Relaxed structures: amorphous SiO2/HfO2 with an oxide layer of 50% Ba and 50% Zr

Each slab has the added oxide between SiO2 below and HfO2 above. Learned potentials melted, quenched and relaxed it. DFT then relaxed only its middle, for up to 12 steps.

A slab (Ba4Hf24O108Si24Zr4), relaxed in r2SCAN:
164
Lattice="10.5 0 0 0 10.5 0 0 0 30" pbc="T T F"
O 4.816 9.271 5.478
O 5.303 1.534 5.604
O 2.946 6.941 5.701
O 7.318 10.379 5.689
O 1.127 8.597 5.792
O 5.71 4.229 5.905
Si 5.718 0.02 6.051
O 1.994 0.681 6.121
O 5.503 6.865 6.186
Si 4.252 7.87 6.194
O 0.053 6.23 6.268
O 7.854 5.862 6.404
Si 1.434 7.113 6.387
O 9.991 10.393 6.395
Si 5.011 2.874 6.486
O 3.381 3.003 6.452
O 0.699 2.908 6.561
Si 1.025 9.971 6.62
Si 8.499 0.38 6.701
O 8.59 2.023 6.678
Si 6.28 5.552 6.692
Si 2.096 2.129 6.877
Si 9.253 5.872 7.236
Si 9.8 2.844 7.408
O 5.594 0.103 7.675
O 3.852 8.416 7.66
O 9.397 4.352 7.774
O 5.571 2.79 8.03
O 1.685 7.072 8.006
O 8.112 10.235 8.144
O 1.512 9.627 8.15
O 6.005 5.307 8.293
O 2.183 1.842 8.482
O 9.069 6.907 8.499
Si 2.499 8.381 8.542
O 10.091 1.973 8.745
Si 6.66 10.375 8.856
Si 5.738 3.947 9.169
O 6.966 8.725 9.434
Si 0.965 1.873 9.584
Si 8.326 7.801 9.678
O 7.247 3.903 9.86
O 2.758 8.158 10.102
O 6.115 0.657 10.151
O 9.622 8.657 10.23
O 0.78 0.479 10.333
O 4.728 4.03 10.433
O 1.076 3.177 10.537
O 7.816 6.587 10.711
Si 7.834 4.945 10.967
Si 10.423 9.814 11.077
O 9.356 4.558 11.311
O 3.972 10.003 11.304
Si 2.798 8.908 11.542
Si 5.473 0.081 11.567
Si 0.3 3.925 11.762
O 1.221 9.199 11.9
Si 5.035 4.494 11.992
O 9.338 10.437 12.032
O 6.663 4.805 12.149
O 6.562 9.559 12.188
O 1.276 5.047 12.398
O 4.313 5.883 12.365
O 5.31 1.249 12.643
O 10.445 2.777 12.835
O 3.183 8.077 12.876
O 4.442 3.547 13.143
O 7.86 1.885 13.255
Zr 2.531 6.22 13.415
Ba 6.365 7.295 13.427
Hf 7.995 10.376 13.499
O 2.823 1.444 13.658
Si 4.283 2.003 13.675
Si 9.302 2.276 13.832
O 8.966 8.616 14.079
O 8.82 6.008 14.322
O 0.842 7.232 14.342
O 9.685 0.858 14.593
Si 9.719 7.326 14.624
Ba 1.699 10.069 14.73
O 6.574 9.666 14.893
O 9.253 3.231 15.136
O 4.908 1.944 15.21
O 2.966 6.063 15.354
Hf 5.659 0.374 16.146
Zr 9.092 4.983 16.18
O 9.832 7.228 16.283
O 4.155 9.588 16.377
O 7.568 0.906 16.607
Hf 1.477 6.76 16.555
Zr 9.396 1.561 16.679
O 0.426 0.277 16.822
O 0.607 4.919 16.762
O 7.337 4.727 16.907
O 1.901 8.569 17.273
Ba 7.93 8.89 17.644
O 9.411 3.351 17.687
Ba 3.979 4.061 17.666
O 5.5 0.089 18.334
Hf 3.685 9.39 18.324
O 2.081 5.991 18.419
O 2.515 0.549 18.562
O 9.317 0.563 18.605
O 9.183 5.804 18.593
Zr 0.669 9.946 18.695
Hf 7.712 4.301 18.915
Hf 0.412 4.494 18.852
O 5.869 5.151 18.905
O 1.824 3.189 19.163
O 4.431 7.718 19.188
O 9.963 8.403 19.204
O 7.236 2.449 19.462
O 4.364 2.548 19.765
O 2.134 8.773 19.793
O 7.348 7.843 19.851
Hf 5.77 1.146 20.1
O 9.582 3.513 20.092
Hf 2.6 1.669 20.216
Hf 5.773 6.59 20.212
Hf 2.437 6.891 20.203
Hf 9.095 1.598 20.277
Hf 9.119 6.972 20.258
O 0.566 0.655 20.562
O 0.586 5.864 20.596
O 4.057 0.179 20.75
O 7.613 5.456 20.749
O 7.548 0.32 20.803
O 3.973 5.709 20.805
O 2.3 1.556 22.372
O 5.796 1.552 22.373
O 9.301 1.551 22.378
O 2.303 6.805 22.379
O 5.798 6.802 22.382
O 9.297 6.801 22.382
O 2.295 4.279 22.574
O 5.796 4.278 22.573
O 9.301 4.274 22.573
O 2.296 9.53 22.577
O 5.799 9.524 22.572
O 9.298 9.526 22.569
Hf 0.547 0.142 22.858
Hf 4.049 0.139 22.86
Hf 7.547 0.14 22.859
Hf 0.548 5.39 22.866
Hf 4.047 5.392 22.867
Hf 7.55 5.391 22.864
Hf 2.297 2.803 23.959
Hf 5.796 2.804 23.957
Hf 9.298 2.805 23.96
Hf 2.297 8.055 23.963
Hf 5.799 8.053 23.964
Hf 9.298 8.058 23.961
O 0.555 1.509 24.332
O 4.049 1.509 24.331
O 7.541 1.512 24.329
O 0.554 6.762 24.335
O 4.048 6.759 24.341
O 7.55 6.761 24.337
O 0.546 3.949 24.392
O 4.044 3.949 24.387
O 7.549 3.951 24.384
O 0.543 9.203 24.386
O 4.049 9.199 24.385
O 7.549 9.203 24.385

A slab (Ba4Hf24O108Si24Zr4), relaxed in r2SCAN:
164
Lattice="10.5 0 0 0 10.5 0 0 0 29" pbc="T T F"
O 3.835 1.949 5.043
O 5.42 7.312 5.041
O 4.566 9.791 5.125
O 7.179 9.641 5.203
O 4.214 4.76 5.29
O 2.009 0.063 5.476
O 0.617 8.298 5.533
O 9.753 10.49 5.535
O 2.869 7.014 5.58
Si 5.799 8.831 5.608
Si 3.579 0.453 5.686
O 0.619 5.64 5.669
Si 4.319 6.324 5.785
O 7.817 1.751 5.892
Si 3.627 3.347 5.889
Si 8.202 0.136 6.015
Si 0.658 9.84 6.031
O 2.006 3.444 6.066
Si 1.352 7.005 6.129
O 9.778 3.491 6.177
Si 0.667 4.243 6.499
Si 8.435 2.931 6.877
O 5.976 8.555 7.201
O 3.978 0.544 7.264
O 4.425 3.103 7.284
O 7.401 4.099 7.4
O 4.625 6.351 7.388
O 0.725 9.852 7.64
O 8.092 10.269 7.609
O 1.272 7.04 7.762
Si 4.677 1.736 8.123
O 0.771 4.534 8.097
O 8.822 2.155 8.243
Si 5.634 7.336 8.214
O 6.238 1.427 8.447
O 9.323 6.027 8.467
Si 7.924 5.159 8.636
Si 7.788 0.97 8.658
Si 0.435 5.977 8.688
O 6.863 6.361 8.663
Si 1.128 10.086 9.148
O 1.163 1.197 9.389
O 2.531 9.352 9.42
O 3.874 1.86 9.496
O 4.931 7.997 9.549
O 8.005 4.373 10.046
O 8.122 0.477 10.149
O 1.036 5.982 10.202
O 10.443 9.542 10.153
Si 3.713 8.801 10.414
Si 1.065 1.842 10.868
O 0.935 3.436 10.881
O 4.485 10.203 10.939
Si 4.003 1.261 10.98
Si 9.347 10.431 11.081
O 3.29 4.585 11.187
Si 1.714 4.83 11.177
O 10.295 1.167 11.623
O 2.458 1.363 11.636
Si 8.056 4.898 11.629
O 3.161 7.984 11.629
O 8.715 6.346 11.737
O 4.929 2.215 11.847
O 6.444 5.096 12.01
Ba 6.677 7.943 12.118
O 8.806 9.475 12.209
Ba 0.434 7.872 12.393
Zr 4.795 4.146 12.495
O 8.635 3.68 12.577
O 1.326 5.368 12.666
O 3.719 5.7 13.917
Si 2.095 5.515 14.11
O 4.851 3.257 14.213
Si 8.674 3.65 14.236
Ba 2.617 1.536 14.407
O 8.481 5.266 14.51
O 6.222 6.979 14.552
O 1.419 6.822 14.789
O 7.48 2.738 14.887
O 1.905 4.149 14.925
O 10.014 3.117 14.978
O 1.276 9.925 14.957
Si 7.491 6.24 15.337
Zr 4.668 6.207 15.779
Zr 5.748 3.002 15.983
O 6.507 5.185 16.141
O 8.316 7.406 16.056
Zr 1.496 8.427 16.14
O 4.466 1.4 16.257
O 3.656 7.932 16.263
O 4.228 4.293 16.496
Ba 9.043 0.737 16.586
Hf 0.71 3.978 16.58
O 9.925 5.391 17.136
O 10.304 9.015 17.343
O 2.05 2.522 17.715
O 10.023 2.77 17.781
O 7.199 2.975 17.788
O 1.917 5.08 17.758
O 2.282 9.803 17.792
O 7.589 9.454 17.925
Hf 3.466 0.967 18.012
O 1.708 7.435 18
Hf 8.722 7.834 18.015
O 4.572 6.275 18.055
O 7.639 6.092 18.289
Hf 8.735 4.323 18.357
Hf 3.673 8.15 18.412
Hf 3.665 4.306 18.466
O 4.768 9.999 18.514
O 4.62 2.455 18.697
Hf 0.866 9.297 19.309
O 10.431 0.611 19.376
Hf 0.847 2.354 19.525
Hf 1.064 6.027 19.462
Hf 6.336 2.766 19.647
Hf 6.175 6.25 19.65
O 10.196 7.626 19.558
Hf 6.462 9.593 19.576
O 10.33 4.398 19.677
O 5.163 4.531 19.846
O 5.137 7.949 19.834
O 2.473 1.09 19.928
O 7.205 0.953 20.008
O 7.633 7.936 20.025
O 7.66 4.295 20.097
O 2.423 4.466 20.086
O 2.431 8.024 20.099
O 1.196 2.657 21.701
O 6.442 2.673 21.699
O 1.2 6.16 21.702
O 6.445 6.163 21.7
O 1.193 9.666 21.695
O 6.444 9.661 21.692
O 3.721 2.667 21.899
O 8.97 2.667 21.894
O 3.724 6.164 21.895
O 8.975 6.161 21.889
O 3.721 9.666 21.887
O 8.967 9.662 21.898
Hf 2.605 0.915 22.181
Hf 7.858 0.915 22.181
Hf 2.608 4.415 22.187
Hf 7.854 4.415 22.184
Hf 2.608 7.916 22.179
Hf 7.857 7.91 22.18
Hf 5.191 2.667 23.285
Hf 10.442 2.662 23.283
Hf 5.193 6.166 23.285
Hf 10.441 6.161 23.282
Hf 5.191 9.665 23.275
Hf 10.444 9.662 23.28
O 6.484 0.917 23.648
O 1.235 7.917 23.649
O 1.235 0.91 23.655
O 4.044 0.913 23.706
O 9.295 0.916 23.708
O 1.234 4.411 23.657
O 4.044 4.418 23.716
O 6.485 4.418 23.659
O 9.293 4.415 23.711
O 4.044 7.919 23.706
O 6.485 7.915 23.652
O 9.295 7.908 23.708

A slab (Ba4Hf24O108Si24Zr4), relaxed in r2SCAN:
164
Lattice="10.5 0 0 0 10.5 0 0 0 29" pbc="T T F"
O 3.696 0.195 5.039
O 1.957 2.213 5.077
O 0.95 10.071 5.126
O 6.264 9.827 5.239
O 7.103 7.134 5.412
O 8.821 9.131 5.422
Si 2.177 0.62 5.499
O 6.562 4.452 5.507
O 9.173 5.46 5.503
O 1.336 4.87 5.593
O 0.394 7.495 5.754
Si 5.102 0.3 5.895
Si 2.313 3.588 5.943
O 3.919 3.954 5.851
Si 7.601 5.665 5.949
Si 7.304 8.705 5.867
Si 10.387 9.056 5.91
O 5.554 1.892 6.015
Si 0.138 5.901 6.104
Si 5.445 3.518 6.309
O 2.238 0.575 7.107
O 4.855 10.169 7.38
O 2.057 3.175 7.49
O 6.982 8.707 7.481
O 10.259 9.547 7.452
O 7.612 5.646 7.572
O 0.058 5.784 7.718
O 5.776 3.847 7.899
Si 1.889 1.726 8.175
Si 5.565 8.991 8.245
O 4.657 7.613 8.285
O 0.335 1.472 8.571
Si 6.919 4.729 8.703
O 1.986 7.271 8.684
Si 10.296 10.442 8.781
Si 0.851 6.156 9.05
O 7.965 3.634 9.339
Si 3.439 7.491 9.375
O 8.855 0.084 9.535
O 2.783 1.586 9.517
O 1.613 4.867 9.672
O 5.928 9.46 9.73
O 0.769 9.693 9.843
O 6.342 5.615 9.91
O 10.244 6.664 10.128
O 3.732 6.245 10.324
O 3.956 3.723 10.398
O 3.405 8.759 10.379
O 5.245 1.416 10.461
Si 3.76 2.125 10.725
Si 2.907 4.907 10.651
Si 8.373 3.451 10.889
Si 5.804 10.493 10.952
Si 8.725 0.4 11.123
O 9.632 4.396 11.251
O 8.831 1.998 11.382
Si 9.569 6.013 11.436
Si 6.68 5.613 11.51
Si 0.804 9.503 11.454
O 8.047 6.531 11.603
O 7.263 10.495 11.658
O 7.141 4.02 11.818
O 1.091 8.014 11.941
Si 3.399 9.205 11.946
O 9.892 10.16 11.967
O 4.865 9.903 12.147
O 2.134 10.243 12.095
O 2.394 5.034 12.181
O 3.386 2.044 12.252
O 5.63 6.059 12.575
O 10.24 6.2 12.9
O 3.407 8.147 13.167
Zr 1.993 6.658 13.287
Ba 4.618 3.78 13.622
Ba 6.224 8.142 14.138
Ba 9.545 3.173 14.527
Si 9.646 6.649 14.454
O 9.089 8.155 14.499
O 3.19 5.799 14.713
O 10.482 0.868 14.856
O 8.634 5.551 14.934
O 0.721 6.562 14.99
Ba 2.588 0.358 15.126
O 7.497 10.322 15.062
O 4.785 1.848 15.327
Zr 9.494 9.932 15.593
O 4.808 9.525 16.026
Zr 6.204 0.857 16.165
O 7.685 2.476 16.218
O 0.761 9.029 16.178
Zr 2.035 5.563 16.349
O 1.045 3.841 16.383
O 9.037 10.129 17.647
O 3.023 7.418 17.745
O 3.257 4.777 17.771
O 2.719 9.973 17.828
O 0.939 6.266 17.883
Hf 4.505 8.864 17.884
O 6.392 10.01 17.937
O 5.955 1.983 18.046
O 9.784 2.072 18.039
O 6.172 7.458 18.035
Hf 1.156 8.478 17.993
Hf 7.901 3.123 18.058
O 2.678 2.255 18.229
O 9.638 7.758 18.281
Hf 0.826 3.314 18.38
O 6.37 4.491 18.41
O 9.301 4.537 18.494
Hf 7.862 8.621 18.532
Hf 4.488 3.384 18.587
O 0.811 9.993 19.421
Hf 9.653 0.642 19.491
Hf 2.614 0.659 19.505
Hf 2.719 6.042 19.491
Hf 9.98 6.134 19.478
Hf 6.155 0.662 19.637
Hf 6.012 6.108 19.582
O 4.446 10.049 19.615
O 1.127 4.704 19.808
O 7.886 2.044 19.886
O 0.878 1.944 20.034
O 4.378 4.783 19.993
O 7.914 6.989 19.98
O 4.404 7.314 19.997
O 7.933 9.919 20.023
O 4.467 2.022 20.095
O 1.138 7.367 20.06
O 2.697 0.858 21.687
O 6.201 0.858 21.687
O 9.7 0.857 21.688
O 2.704 6.109 21.687
O 6.206 6.108 21.684
O 9.701 6.107 21.686
O 2.705 3.385 21.887
O 6.207 3.387 21.884
O 9.704 3.386 21.885
O 2.704 8.637 21.881
O 6.203 8.636 21.879
O 9.704 8.635 21.881
Hf 0.953 2.274 22.173
Hf 4.457 2.276 22.172
Hf 7.954 2.273 22.173
Hf 0.954 7.525 22.169
Hf 4.453 7.524 22.167
Hf 7.954 7.524 22.166
Hf 2.705 4.86 23.274
Hf 6.207 4.863 23.271
Hf 9.704 4.86 23.273
Hf 2.703 10.111 23.272
Hf 6.202 10.108 23.271
Hf 9.702 10.11 23.272
O 0.951 0.905 23.646
O 4.451 0.906 23.643
O 7.952 0.906 23.648
O 0.955 6.155 23.642
O 4.457 6.156 23.641
O 7.954 6.159 23.644
O 0.954 3.713 23.701
O 4.458 3.716 23.698
O 7.955 3.717 23.698
O 0.953 8.965 23.694
O 4.454 8.964 23.695
O 7.951 8.965 23.691

A slab (Ba4Hf24O108Si24Zr4), relaxed in r2SCAN:
164
Lattice="10.5 0 0 0 10.5 0 0 0 29" pbc="T T F"
O 8.274 3.358 5.033
O 6.327 1.685 5.114
O 5.627 4.313 5.348
O 10.084 5.055 5.442
O 4.597 10.316 5.474
O 1.891 0.118 5.573
Si 6.782 3.162 5.605
O 0.167 2.249 5.747
Si 9.652 3.538 5.889
O 1.067 7.062 5.895
O 9.02 7.674 5.915
O 9.786 10.264 5.874
Si 5.993 0.391 6.042
O 7.184 9.766 5.977
O 3.271 8.268 6.114
O 3.303 5.57 6.19
Si 3.222 9.884 6.195
Si 0.534 0.724 6.277
Si 10.114 6.482 6.253
Si 8.67 9.215 6.405
Si 4.653 4.762 6.614
Si 2.508 6.942 6.607
O 6.888 3.154 7.233
O 4.352 3.371 7.451
O 9.363 3.619 7.472
O 5.704 0.952 7.566
O 5.41 5.811 7.58
O 3.261 10.345 7.747
O 9.987 6.098 7.845
O 0.81 0.624 7.906
Si 5.638 2.513 8.039
O 8.748 9.251 8.027
O 2.224 7.022 8.199
Si 9.175 4.836 8.511
O 6.569 7.898 8.524
Si 2.168 0.381 8.796
O 7.698 5.417 8.775
Si 6.348 6.304 8.78
Si 7.64 8.944 9.199
O 2.45 1.959 9.304
O 5.802 2.668 9.625
O 2.952 4.761 9.587
Si 2.406 6.346 9.681
O 9.831 4.326 9.864
O 7.176 10.281 9.865
O 2.177 9.927 10.072
O 5.572 6.014 10.175
Si 2.684 3.267 10.259
O 3.258 7.498 10.427
O 8.364 8.019 10.391
O 1.047 6.139 10.574
Ba 9.268 0.639 11.021
Si 0.306 4.785 11.046
Si 3.194 9.002 11.029
O 4.712 9.569 11.146
Si 5.489 2.68 11.211
O 1.361 3.525 11.213
O 3.842 2.788 11.292
O 8.29 2.727 11.805
Si 5.699 5.711 11.761
O 5.943 4.08 11.933
O 5.906 1.301 11.978
Si 7.945 7.873 11.951
O 7.018 6.555 12.241
Si 5.754 10.165 12.25
O 9.919 4.843 12.412
O 2.502 9.14 12.421
O 7.171 9.282 12.387
O 4.454 6.14 12.671
Si 8.987 3.495 12.932
O 9.258 7.627 12.85
O 10.256 10.084 13.231
O 1.852 6.642 13.475
Zr 0.975 8.637 13.695
O 9.994 2.605 13.828
O 5.248 10.061 13.777
Ba 1.981 2.155 13.923
Si 3.271 5.951 13.896
O 3.265 4.357 14.147
O 8.155 4.249 14.154
Zr 9.244 6.158 14.323
O 2.108 9.796 14.821
Ba 5.615 3.799 15.093
Ba 8.385 9.735 15.074
O 3.922 6.756 15.212
O 7.683 6.765 15.326
O 10.414 7.651 15.263
Zr 3.932 9.943 15.319
O 10.377 5.035 15.618
Zr 9.306 3.083 15.83
O 3.95 1.361 15.857
O 7.643 1.842 15.892
O 0.277 1.747 16.134
Hf 0.513 6.513 16.989
O 4.232 9.034 16.99
O 8.299 4.472 17.093
O 5.511 5.354 17.133
O 2.314 5.551 17.229
Hf 3.965 6.862 17.246
Hf 7.386 6.344 17.29
O 1.906 7.95 17.432
O 2.257 2.939 17.608
O 5.631 2.893 17.566
O 9.147 7.427 17.676
O 5.937 7.655 17.732
Hf 7.253 1.58 17.877
Hf 3.942 1.765 17.883
O 7.92 10.176 17.871
O 9.212 2.355 17.958
Hf 0.694 1.594 18.052
O 2.513 0.486 18.502
O 5.494 0.538 18.515
O 0.205 5.262 18.643
O 0.106 10.273 18.621
Hf 2.166 4.424 18.998
Hf 9.111 8.936 19.039
Hf 1.933 9.124 19.037
Hf 5.587 9.122 19.008
Hf 9.024 4.128 19.079
Hf 5.581 4.363 19.06
O 7.368 5.417 19.212
O 3.91 5.561 19.151
O 3.808 8.306 19.543
O 7.304 2.828 19.569
O 0.479 2.93 19.606
O 3.906 2.995 19.57
O 0.368 8.002 19.658
O 7.324 8.299 19.69
O 2.101 4.125 21.234
O 5.602 4.13 21.235
O 9.093 4.13 21.236
O 2.101 9.374 21.229
O 5.602 9.378 21.23
O 9.092 9.379 21.23
O 2.104 1.599 21.424
O 5.606 1.601 21.43
O 9.103 1.603 21.428
O 2.103 6.848 21.426
O 5.603 6.851 21.43
O 9.102 6.851 21.428
Hf 0.354 2.714 21.716
Hf 3.854 2.715 21.716
Hf 7.353 2.719 21.719
Hf 0.354 7.963 21.712
Hf 3.855 7.963 21.713
Hf 7.353 7.968 21.716
Hf 2.104 0.127 22.812
Hf 5.604 0.128 22.816
Hf 9.102 0.129 22.814
Hf 2.103 5.378 22.816
Hf 5.604 5.379 22.82
Hf 9.102 5.38 22.819
O 0.355 1.274 23.241
O 3.853 1.274 23.242
O 7.355 1.276 23.242
O 0.352 4.084 23.187
O 3.853 4.083 23.189
O 7.351 4.085 23.197
O 0.354 6.526 23.242
O 3.853 6.526 23.243
O 7.355 6.527 23.244
O 0.351 9.333 23.182
O 3.853 9.333 23.184
O 7.352 9.335 23.192

A slab (Ba4Hf24O108Si24Zr4), relaxed in r2SCAN:
164
Lattice="10.5 0 0 0 10.5 0 0 0 30" pbc="T T F"
O 10.432 10.447 5.397
O 2.629 0.649 5.498
O 0.204 5.222 5.495
O 7.85 9.579 5.52
O 2.8 4.302 5.614
O 0.784 2.546 5.675
O 5.471 4.987 5.726
O 8.093 5.905 5.686
O 9.876 7.841 5.848
O 6.049 7.687 5.879
O 5.212 10.276 5.894
Si 1.084 0.961 5.978
Si 1.238 4.073 6.076
Si 9.383 9.387 6.09
O 4.524 2.376 6.21
Si 6.55 6.152 6.193
Si 9.622 6.257 6.195
Si 4.257 4.004 6.31
Si 6.425 9.243 6.278
Si 4.026 0.804 6.366
O 1.032 0.646 7.566
O 1.184 4.244 7.688
O 9.28 9.691 7.695
O 6.723 6.075 7.787
O 9.85 6.064 7.814
O 3.598 0.367 7.899
O 4.113 4.438 7.867
O 6.734 9.429 7.88
Si 8.024 10.09 8.643
Si 2.177 0.593 8.688
O 7.815 1.216 8.734
Si 0.467 5.274 8.708
O 5.628 2.714 9.013
Si 4.751 4.028 9.266
Si 6.808 6.23 9.38
O 1.507 6.316 9.447
O 2.032 1.836 9.722
O 1.968 9.842 9.745
Si 6.822 1.984 9.784
O 10.319 4.333 9.783
O 5.707 5.149 9.923
O 6.266 7.645 9.942
O 3.799 7.3 10.011
O 8.232 6.062 10.115
O 8.005 9.456 10.076
O 3.638 3.658 10.333
Si 2.458 6.699 10.66
O 6.28 0.838 10.774
O 7.402 3.159 10.767
O 10.281 8.873 10.788
Si 5.03 7.795 10.928
Si 2.858 2.421 11.015
Si 1.273 9.328 11.108
Si 8.814 9.091 11.392
O 4.815 9.286 11.476
O 3.852 1.241 11.554
O 1.953 7.94 11.624
Ba 10.124 3.111 11.716
Si 8.666 6.207 11.702
Si 5.14 0.328 11.783
O 2.919 5.62 11.81
O 8.27 7.758 12.121
Si 6.87 3.8 12.217
O 10.113 5.828 12.213
O 2.059 2.876 12.302
O 5.148 6.852 12.285
O 5.266 4.106 12.448
O 1.214 10.347 12.376
O 8.721 10.37 12.355
O 7.605 5.205 12.461
Si 4.325 5.474 12.681
O 7.444 2.692 13.228
O 5.692 0.469 13.298
Zr 7.659 0.744 13.759
Si 0.714 10.486 13.941
Ba 1.279 6.573 14.007
O 10.23 1.298 14.13
O 3.919 5.469 14.218
O 10.406 9.175 14.479
Ba 3.53 2.63 14.577
O 2.067 0.209 14.829
O 7.372 9.71 15.185
Ba 5.633 7.571 15.342
O 8.001 1.581 15.619
O 9.208 4.317 15.595
O 8.349 7.125 15.736
Zr 9.836 2.499 15.796
O 1.258 3.171 16.025
O 2.966 7.891 16.05
Zr 9.167 8.903 16.178
O 5.569 2.49 16.327
O 4.734 10.196 16.408
O 0.633 6.415 16.532
Hf 2.767 9.843 16.547
Hf 6.533 0.611 16.697
Hf 9.271 5.774 16.936
O 0.63 9.528 17.119
O 8.152 10.074 17.601
Zr 2.192 6.784 17.739
O 10.063 2.023 17.814
O 2.594 1.473 17.863
Hf 6.16 3.561 17.862
Hf 1.352 3.24 17.997
O 2.664 4.839 17.952
O 9.27 7.75 18.019
O 7.872 4.788 18.174
O 5.226 5.277 18.171
O 7.095 1.798 18.274
O 6.161 8.254 18.405
O 2.83 8.865 18.368
O 10.407 4.683 18.563
Hf 0.756 9.114 19.072
Hf 8.718 1.224 19.249
O 4.813 2.97 19.279
Hf 7.949 8.589 19.281
O 1.076 7.191 19.449
Hf 4.574 8.537 19.497
O 3.591 6.789 19.618
Hf 3.405 1.44 19.69
Hf 4.004 4.859 19.652
O 9.602 9.938 19.742
O 4.617 10.478 19.701
O 2.258 3.295 19.952
Hf 8.961 4.848 19.961
O 1.766 0.057 20.055
O 7.256 10.395 20.087
O 8.672 2.943 20.267
O 7.954 6.787 20.326
O 5.427 8.454 21.383
O 0.069 5.138 21.474
O 5.283 5.321 21.464
O 0.243 1.593 21.705
O 5.465 1.662 21.736
O 2.73 5.165 21.738
O 0.234 8.528 21.699
O 2.653 8.627 21.679
O 2.67 1.509 21.824
Hf 1.83 3.373 21.966
O 7.925 4.866 22.028
Hf 1.623 6.828 21.984
Hf 1.542 10.324 22.048
Hf 6.657 10.322 21.972
Hf 6.866 6.692 22.155
O 7.901 8.718 22.199
O 7.976 1.234 22.624
Hf 6.777 3.171 23.114
Hf 4.14 8.6 23.093
Hf 9.504 5.052 23.212
Hf 4.26 5.301 23.247
Hf 9.562 8.393 23.25
Hf 4.192 1.414 23.346
Hf 9.737 1.714 23.345
O 3.416 3.378 23.416
O 0.501 3.377 23.491
O 5.489 7.13 23.529
O 5.435 10.137 23.541
O 0.31 6.804 23.554
O 2.997 6.918 23.582
O 8.37 6.744 23.672
O 2.886 10.261 23.655
O 10.409 10.289 23.698
O 5.948 4.657 24.033
O 8.588 3.324 24.054
O 5.718 2.104 24.353

A slab (Ba4Hf24O108Si24Zr4), relaxed in r2SCAN:
164
Lattice="10.5 0 0 0 10.5 0 0 0 29" pbc="T T F"
O 8.019 7.15 5.064
O 6.321 9.27 5.17
O 5.318 6.712 5.316
O 8.17 0.663 5.52
O 4.869 4.063 5.457
Si 6.573 7.713 5.643
O 5.598 1.404 5.692
O 0.346 6.641 5.712
O 3.066 2.214 5.87
Si 6.651 0.181 5.957
O 2.818 5.676 5.963
O 0.367 1.914 6.108
Si 4.449 5.534 6.057
Si 9.285 6.987 6.103
Si 4.62 2.615 6.19
O 8.524 3.012 6.289
Si 9.27 1.555 6.385
O 1.88 10.378 6.435
Si 1.857 1.486 6.667
Si 1.638 6.504 6.714
O 9.398 8.479 6.755
O 8.886 5.684 6.985
O 2.342 7.92 7.033
O 6.735 7.722 7.262
Si 8.494 4.187 7.402
O 6.513 10.289 7.555
O 9.37 0.597 7.708
O 4.791 5.529 7.652
Si 1.972 9.331 7.668
O 4.869 2.918 7.791
Si 9.541 9.507 8.011
O 7.057 4.287 8.102
O 1.124 5.967 8.18
O 2.27 1.735 8.255
O 9.59 3.572 8.43
Si 5.484 4.293 8.447
Si 6.81 8.898 8.372
O 0.569 9.319 8.505
O 3.149 9.835 8.66
O 8.354 8.975 8.982
Si 2.676 0.713 9.476
O 5.972 8.567 9.687
Si 1.232 5.872 9.785
O 5.212 4.631 9.968
Si 9.746 3.703 10.078
O 2.481 4.893 10.069
O 10.278 5.232 10.209
O 3.893 1.359 10.256
O 1.424 0.563 10.493
O 8.197 3.567 10.493
O 1.267 7.228 10.638
Si 3.881 4.9 10.911
Ba 7.835 6.366 10.968
O 5.989 2.38 11.066
O 9.374 0.207 11.284
O 0.054 2.973 11.29
Si 5.851 9.078 11.272
O 6.852 10.322 11.5
Si 4.48 2.081 11.563
O 4.14 6.263 11.613
O 4.302 9.226 11.606
Si 0.442 0.157 11.713
Si 7.267 3.051 11.719
O 3.836 3.574 11.834
Si 0.842 7.605 12.206
O 0.813 9.215 12.248
O 6.366 7.892 12.253
Si 8.143 0.259 12.394
O 7.89 1.886 12.682
O 7.166 4.335 12.669
O 9.959 6.922 12.652
Si 0.336 2.777 12.94
O 0.549 1.151 13.017
O 4.236 1.388 12.963
Zr 4.108 7.742 13.005
O 2.094 7.25 13.189
O 1.718 3.389 13.47
O 8.464 10.078 13.784
O 9.698 3.29 14.007
O 5.078 6.498 14.266
Zr 3.486 2.663 14.39
O 4.527 9.177 14.472
Zr 7.58 3.458 14.605
Ba 7.985 7.643 14.57
O 5.485 3.352 14.659
Ba 1.087 5.575 14.934
O 3.305 4.396 15.489
O 7.265 5.09 15.546
Hf 5.132 5.155 15.603
O 3.022 1.421 15.799
Ba 10.076 0.902 16.027
O 7.577 2.226 16.2
O 10.022 7.146 16.275
O 3.198 7.242 16.331
Zr 4.551 8.715 16.277
O 6.202 7.615 16.58
O 1.296 2.673 17.617
O 5.037 10.384 17.587
O 8.086 0.161 17.702
O 1.54 10.42 17.682
Hf 2.847 1.532 17.803
Hf 6.553 1.533 17.756
O 4.735 2.521 17.814
O 1.263 5.342 17.818
O 4.909 5.33 17.784
Hf 10.207 6.76 18.121
O 8.269 5.904 18.184
Hf 2.969 6.475 18.168
Hf 6.432 6.77 18.395
O 4.444 7.85 18.68
O 1.596 7.707 18.869
O 9.762 8.535 18.913
O 6.818 3.052 19.08
O 9.797 3.055 19.229
Hf 1.136 3.858 19.277
Hf 4.756 3.915 19.384
O 6.819 8.406 19.432
Hf 1.143 9.583 19.388
Hf 8.353 9.821 19.436
O 2.967 2.859 19.548
Hf 8.366 4.313 19.52
Hf 4.965 9.588 19.487
O 3.109 10.489 19.807
O 6.505 0.431 19.871
O 3.214 5.376 19.871
O 10.138 5.495 19.944
O 10.089 0.288 19.983
O 6.41 5.428 19.975
O 1.321 4.28 21.58
O 4.816 4.281 21.583
O 8.326 4.284 21.582
O 1.316 9.531 21.575
O 4.826 9.532 21.576
O 8.32 9.533 21.575
O 1.325 1.559 21.763
O 4.819 1.56 21.768
O 8.322 1.559 21.769
O 1.322 6.805 21.773
O 4.821 6.807 21.771
O 8.319 6.808 21.771
Hf 3.071 0.442 22.054
Hf 6.571 0.442 22.057
Hf 10.072 0.44 22.055
Hf 3.071 5.688 22.065
Hf 6.57 5.691 22.062
Hf 10.07 5.689 22.065
Hf 1.323 3.024 23.161
Hf 4.82 3.024 23.164
Hf 8.324 3.024 23.162
Hf 1.321 8.275 23.16
Hf 4.822 8.276 23.159
Hf 8.321 8.279 23.16
O 3.067 4.315 23.539
O 6.571 4.318 23.533
O 10.075 4.317 23.54
O 3.068 9.565 23.522
O 6.573 9.571 23.531
O 10.07 9.569 23.53
O 3.071 1.871 23.589
O 6.571 1.878 23.585
O 10.074 1.875 23.582
O 3.073 7.125 23.591
O 6.569 7.128 23.589
O 10.069 7.127 23.588
